Relaxed surfaces of Zr2PS2 (R-3m)

Miller indices refer to the conventional cell with roughly a = 3.7 Å, c = 28.1 Å. A slab's termination, or an adsorbate's site, needn't be the most stable one. Unless it was free, the lattice is the bulk crystal's, which may come from another functional.

A (0001) slab with H added as an adsorbate (HP3S6Zr6), relaxed in r2SCAN with the first 9 atoms held:
16
Lattice="0 6.396 0 -5.5391 3.198 0 0 0 21.0087" pbc="T T F"
S 0 0 6.25
S -1.846 3.198 6.25
S -3.693 6.396 6.25
Zr -1.846 1.066 7.685
Zr -3.693 4.264 7.685
Zr 0 4.264 7.685
P -3.693 2.132 9.254
P 0 2.132 9.254
P -1.846 5.33 9.254
Zr 0 0.082 10.768
Zr -1.917 3.157 10.768
Zr -3.622 6.355 10.768
S -1.846 1.066 12.259
S -3.693 4.264 12.259
S 0 4.264 12.254
H 0 4.264 13.603

A (0001) slab with H added as an adsorbate (HP3S6Zr6), relaxed in r2SCAN with the first 9 atoms held:
16
Lattice="0 6.396 0 -5.5391 3.198 0 0 0 21.0087" pbc="T T F"
S 0 0 6.25
S -1.846 3.198 6.25
S -3.693 6.396 6.25
Zr -1.846 1.066 7.685
Zr -3.693 4.264 7.685
Zr 0 4.264 7.685
P -3.693 2.132 9.254
P 0 2.132 9.254
P -1.846 5.33 9.254
Zr -5.399 3.117 10.943
Zr -1.987 3.117 10.943
Zr -3.693 6.558 10.943
H -3.693 2.132 11.479
S -1.713 0.989 12.336
S -0.133 4.187 12.336
S -3.693 4.417 12.336

A (0001) slab with NH2 added as an adsorbate (H2NP3S6Zr6), relaxed in r2SCAN with the first 9 atoms held:
18
Lattice="0 6.396 0 -5.5391 3.198 0 0 0 21.0087" pbc="T T F"
S 0 0 6.25
S -1.846 3.198 6.25
S -3.693 6.396 6.25
Zr -1.846 1.066 7.685
Zr -3.693 4.264 7.685
Zr 0 4.264 7.685
P -3.693 2.132 9.254
P 0 2.132 9.254
P -1.846 5.33 9.254
Zr -1.837 3.202 10.712
Zr -3.702 6.398 10.712
S 0 4.032 12.364
S -3.468 4.387 12.384
S -2.074 7.587 12.383
Zr -0.003 0.037 12.882
N -0.005 0.076 14.89
H -4.718 3.262 15.473
H -0.832 6.475 15.472

A (0001) slab with NH2 added as an adsorbate (H2NP3S6Zr6), relaxed in r2SCAN with the first 9 atoms held:
18
Lattice="0 6.396 0 -5.5391 3.198 0 0 0 21.0087" pbc="T T F"
S 0 0 6.25
S -1.846 3.198 6.25
S -3.693 6.396 6.25
Zr -1.846 1.066 7.685
Zr -3.693 4.264 7.685
Zr 0 4.264 7.685
P -3.693 2.132 9.254
P 0 2.132 9.254
P -1.846 5.33 9.254
Zr -5.531 3.237 10.784
Zr -1.886 3.175 10.769
Zr -3.655 6.383 10.784
S -1.838 1.07 12.263
S -3.685 4.269 12.263
S -0.001 4.263 12.255
N -0.016 4.255 13.99
H -0.066 3.279 14.275
H -0.886 4.7 14.275
